Relaxed surfaces of KMo8Pb7O32 (P-4)

Miller indices refer to the conventional cell with roughly a = 7.7 Å, c = 12.2 Å. A slab's termination, or an adsorbate's site, needn't be the most stable one. Unless it was free, the lattice is the bulk crystal's, which may come from another functional.

A (001) slab (1 K, 8 Mo, 32 O and 7 Pb atoms), relaxed in r2SCAN with the first 16 atoms held:
48
Lattice="7.6961 0 0 0 7.6961 0 0 0 26.6447" pbc="T T F"
Mo 1.95 1.941 11.657
Mo 5.746 5.756 11.657
Pb 5.787 1.904 11.826
Pb 1.909 5.792 11.826
O 1.632 0.527 12.643
O 6.064 7.17 12.643
O 2.332 3.349 12.664
O 5.364 4.347 12.664
O 7.296 2.465 13.731
O 0.4 5.231 13.731
O 4.262 1.443 13.825
O 3.434 6.253 13.825
Mo 0 3.848 14.743
K 0 0 14.771
Mo 3.848 0 14.799
Pb 3.848 3.848 14.771
O 0.233 1.389 7.904
O 3.631 2.464 7.915
O 4.065 5.233 7.915
O 7.463 6.307 7.904
Mo 0 0 8.915
Pb 3.848 0 8.867
Pb 0 3.848 8.892
Mo 3.848 3.848 8.935
O 6.149 0.278 9.844
O 1.547 7.418 9.844
O 5.4 3.586 9.865
O 2.296 4.11 9.865
O 3.442 1.585 10.715
O 4.254 6.111 10.715
O 0.424 2.276 10.757
O 7.272 5.42 10.757
O 1.495 3.432 15.67
O 6.201 4.264 15.67
O 2.43 0.357 15.786
O 5.266 7.339 15.786
O 4.205 2.327 16.655
O 3.491 5.369 16.655
O 7.27 1.77 16.77
O 0.426 5.926 16.77
Pb 1.894 1.875 17.612
Mo 5.728 2.067 17.647
Mo 1.969 5.629 17.647
Pb 5.802 5.821 17.612
O 5.929 3.502 18.623
O 1.767 4.194 18.623
O 5.455 0.699 18.668
O 2.241 6.997 18.668

A (001) slab (1 K, 8 Mo, 32 O and 7 Pb atoms), relaxed in r2SCAN with the first 24 atoms held:
48
Lattice="7.6961 0 0 0 7.6961 0 0 0 26.6447" pbc="T T F"
O 5.455 0.699 6.726
O 2.241 6.997 6.726
O 5.929 3.502 6.772
O 1.767 4.194 6.772
Mo 5.728 2.067 7.748
Mo 1.969 5.629 7.748
Pb 1.894 1.875 7.783
Pb 5.802 5.821 7.783
O 7.27 1.77 8.625
O 0.426 5.926 8.625
O 4.205 2.327 8.74
O 3.491 5.369 8.74
O 2.43 0.357 9.609
O 5.266 7.339 9.609
O 1.495 3.432 9.724
O 6.201 4.264 9.724
K 0 0 10.624
Mo 3.848 0 10.596
Pb 3.848 3.848 10.624
Mo 0 3.848 10.651
O 4.262 1.443 11.57
O 3.434 6.253 11.57
O 7.296 2.465 11.663
O 0.4 5.231 11.663
O 1.643 0.563 12.782
O 2.308 3.333 12.768
O 5.388 4.363 12.768
O 6.053 7.133 12.782
Pb 5.781 1.903 13.64
Pb 1.915 5.793 13.64
Mo 1.945 1.948 13.796
Mo 5.751 5.748 13.796
O 3.453 1.594 14.73
O 0.404 2.271 14.692
O 7.292 5.425 14.692
O 4.243 6.103 14.73
O 6.144 0.268 15.586
O 5.405 3.595 15.562
O 2.291 4.101 15.562
O 1.553 7.428 15.586
Mo 0 0 16.513
Pb 0 3.848 16.544
Mo 3.848 3.848 16.491
Pb 3.848 0 16.567
O 0.226 1.384 17.53
O 3.639 2.468 17.516
O 4.057 5.228 17.516
O 7.47 6.312 17.53

A (001) slab with F added as an adsorbate (1 F, 1 K, 8 Mo, 32 O and 7 Pb atoms), relaxed in r2SCAN with the first 24 atoms held:
49
Lattice="7.6961 0 0 0 7.6961 0 0 0 26.6447" pbc="T T F"
O 0.233 1.389 6.654
O 3.631 2.464 6.665
O 4.065 5.233 6.665
O 7.463 6.307 6.654
Pb 3.848 0 7.617
Pb 0 3.848 7.642
Mo 0 0 7.665
Mo 3.848 3.848 7.685
O 6.149 0.278 8.594
O 5.4 3.586 8.615
O 2.296 4.11 8.615
O 1.547 7.418 8.594
O 3.442 1.585 9.465
O 0.424 2.276 9.507
O 7.272 5.42 9.507
O 4.254 6.111 9.465
Mo 1.95 1.941 10.407
Mo 5.746 5.756 10.407
Pb 5.787 1.904 10.576
Pb 1.909 5.792 10.576
O 1.632 0.527 11.393
O 2.332 3.349 11.414
O 5.364 4.347 11.414
O 6.064 7.17 11.393
O 7.349 2.555 12.718
O 0.468 5.231 12.713
O 3.412 6.281 12.745
O 4.167 1.371 12.767
K 0.08 0.088 13.538
Pb 3.799 3.755 13.571
Mo 0.034 3.902 13.737
Mo 3.833 7.651 13.754
O 6.098 4.252 14.553
O 5.42 7.312 14.588
O 1.477 3.415 14.704
O 2.452 0.344 14.788
O 3.54 5.522 15.578
O 0.34 5.87 15.598
O 4.237 2.367 15.861
Pb 5.812 5.822 16.064
O 7.173 1.882 16.315
Mo 1.944 5.691 16.512
Pb 1.906 1.881 16.724
Mo 5.641 2.51 16.989
O 5.865 4.285 17.446
F 5.625 7.292 17.419
O 1.824 4.299 17.523
O 2.069 7.044 17.552
O 5.225 1.852 18.484

A (001) slab with F added as an adsorbate (1 F, 1 K, 8 Mo, 32 O and 7 Pb atoms), relaxed in r2SCAN with the first 24 atoms held:
49
Lattice="7.6961 0 0 0 7.6961 0 0 0 26.6447" pbc="T T F"
O 0.233 1.389 6.654
O 3.631 2.464 6.665
O 4.065 5.233 6.665
O 7.463 6.307 6.654
Pb 3.848 0 7.617
Pb 0 3.848 7.642
Mo 0 0 7.665
Mo 3.848 3.848 7.685
O 6.149 0.278 8.594
O 5.4 3.586 8.615
O 2.296 4.11 8.615
O 1.547 7.418 8.594
O 3.442 1.585 9.465
O 0.424 2.276 9.507
O 7.272 5.42 9.507
O 4.254 6.111 9.465
Mo 1.95 1.941 10.407
Mo 5.746 5.756 10.407
Pb 5.787 1.904 10.576
Pb 1.909 5.792 10.576
O 1.632 0.527 11.393
O 2.332 3.349 11.414
O 5.364 4.347 11.414
O 6.064 7.17 11.393
O 7.378 2.51 12.535
O 3.561 6.338 12.605
O 4.163 1.525 12.712
O 0.324 5.138 12.687
K 7.661 7.672 13.517
Mo 7.565 3.795 13.677
Mo 3.839 7.673 13.67
Pb 3.793 3.469 13.811
O 5.786 4.273 14.149
O 1.658 3.403 14.416
O 2.354 0.098 14.621
O 5.259 7.278 14.671
O 7.025 2.203 15.172
O 3.43 5.092 15.295
O 4.19 2.018 15.411
O 0.131 5.135 15.483
Mo 1.82 4.961 16.221
Mo 5.863 1.589 16.37
Pb 5.712 5.743 16.456
Pb 2.191 1.119 16.742
O 6.783 0.134 16.882
O 1.924 6.37 17.221
F 4.289 0.359 17.281
O 1.878 3.631 17.309
O 5.929 2.756 17.606

A (001) slab (1 K, 8 Mo, 32 O and 7 Pb atoms), relaxed in r2SCAN with the first 24 atoms held:
48
Lattice="7.6961 0 0 0 7.6961 0 0 0 26.6447" pbc="T T F"
O 0.233 1.389 6.654
O 3.631 2.464 6.665
O 4.065 5.233 6.665
O 7.463 6.307 6.654
Pb 3.848 0 7.617
Pb 0 3.848 7.642
Mo 0 0 7.665
Mo 3.848 3.848 7.685
O 6.149 0.278 8.594
O 5.4 3.586 8.615
O 2.296 4.11 8.615
O 1.547 7.418 8.594
O 3.442 1.585 9.465
O 0.424 2.276 9.507
O 7.272 5.42 9.507
O 4.254 6.111 9.465
Mo 1.95 1.941 10.407
Mo 5.746 5.756 10.407
Pb 5.787 1.904 10.576
Pb 1.909 5.792 10.576
O 1.632 0.527 11.393
O 2.332 3.349 11.414
O 5.364 4.347 11.414
O 6.064 7.17 11.393
O 4.204 1.44 12.583
O 3.496 6.264 12.586
O 7.316 2.529 12.651
O 0.387 5.159 12.66
K 0.01 7.694 13.515
Mo 3.854 0.004 13.582
Pb 3.854 3.855 13.571
Mo 0.004 3.84 13.724
O 1.617 3.424 14.525
O 6.095 4.279 14.529
O 2.422 0.32 14.568
O 5.292 7.396 14.565
O 4.187 2.329 15.445
O 3.525 5.386 15.429
O 7.295 1.962 15.471
O 0.421 5.764 15.495
Pb 1.931 1.862 16.385
Mo 5.749 2.157 16.394
Mo 1.974 5.559 16.4
Pb 5.791 5.854 16.384
O 5.585 0.773 17.408
O 5.892 3.568 17.409
O 1.839 4.143 17.412
O 2.161 6.938 17.414
